Relaxed structures: GaAs0.375Sb0.625/In0.0625Ga0.9375As0.4375Sb0.5625 on GaSb(001)

Each layer is strained to the substrate's lattice, and an alloy is one quasirandom cell.

A superlattice of the two layers (As22Ga46In2Sb26), relaxed in r2SCAN:
96
Lattice="8.6394 0 0 0 8.6394 0 0 0 34.642" pbc="T T T"
Ga 4.243 0.004 0.741
Ga 4.216 4.324 0.72
Ga 0.128 4.433 0.797
Ga 0.109 8.539 0.817
As 2.197 4.335 2.194
Sb 6.465 4.353 2.166
As 2.2 8.637 2.19
Sb 6.468 8.614 2.201
Ga 2.259 6.487 3.539
Ga 2.178 2.164 3.557
Ga 6.482 2.171 3.667
Ga 6.36 6.475 3.698
As 0.024 2.165 4.961
As 4.309 2.166 4.959
Sb 0.021 6.481 5.03
As 4.279 6.481 5.02
Ga 4.304 0.021 6.322
Ga 4.302 4.306 6.325
Ga 0.011 0.133 6.415
Ga 0.012 4.193 6.417
Sb 2.188 0.046 7.9
Sb 6.447 0.042 7.905
Sb 2.188 4.279 7.899
Sb 6.447 4.283 7.905
Ga 2.164 6.479 9.352
Ga 6.477 6.482 9.404
Ga 2.268 2.165 9.468
Ga 6.353 2.162 9.511
Sb 0.025 2.163 10.908
As 4.276 2.162 10.92
Sb 0.034 6.477 10.917
Sb 4.288 6.477 10.914
Ga 4.214 0.112 12.345
Ga 0.113 0.012 12.435
Ga 4.225 4.206 12.355
Ga 0.104 4.307 12.449
As 2.194 0.032 13.819
Sb 6.453 0.046 13.8
As 2.196 4.281 13.814
Sb 6.453 4.271 13.843
Ga 2.251 6.472 15.103
Ga 2.177 2.161 15.232
Ga 6.35 6.5 15.24
Ga 6.476 2.133 15.411
Sb 0.012 6.476 16.579
As 4.271 6.486 16.578
As 0.055 2.135 16.66
As 4.272 2.146 16.664
Ga 4.299 4.354 17.927
Ga 0.006 4.228 18.02
Ga 4.218 8.596 17.979
Ga 0.11 0.055 18.067
As 2.191 8.542 19.433
Sb 6.454 0.004 19.458
Sb 6.444 4.313 19.51
Sb 2.182 4.398 19.483
In 2.268 2.038 20.96
Ga 6.356 2.127 21.014
Ga 6.473 6.513 21.029
Ga 2.172 6.585 20.983
As 0.008 6.544 22.366
As 4.317 6.523 22.368
As 4.396 2.111 22.496
Sb 8.558 2.135 22.476
Ga 4.33 4.345 23.677
Ga 8.638 4.474 23.757
Ga 4.343 8.602 23.834
Ga 8.628 8.525 23.905
Sb 2.19 4.347 25.215
Sb 6.456 4.363 25.247
As 2.191 8.596 25.202
As 6.457 8.585 25.222
Ga 2.169 2.042 26.587
Ga 6.477 2.024 26.607
Ga 2.262 6.58 26.682
Ga 6.368 6.604 26.701
Sb 0.013 2.09 28.14
Sb 4.313 2.115 28.139
As 4.32 6.549 28.106
Sb 8.629 6.53 28.111
Ga 4.342 4.463 29.474
Ga 8.606 4.332 29.571
Ga 4.259 8.516 29.63
Ga 0.078 8.602 29.737
Sb 2.186 4.445 30.983
As 2.2 8.5 31.041
Sb 6.442 4.361 31.123
Sb 6.453 8.612 31.176
In 2.264 2.078 32.449
Ga 6.353 2.174 32.64
Ga 2.18 6.553 32.592
Ga 6.478 6.483 32.749
Sb 8.609 2.16 34.045
As 0.07 6.497 34.016
As 4.268 6.495 34.023
As 4.333 2.156 34.065
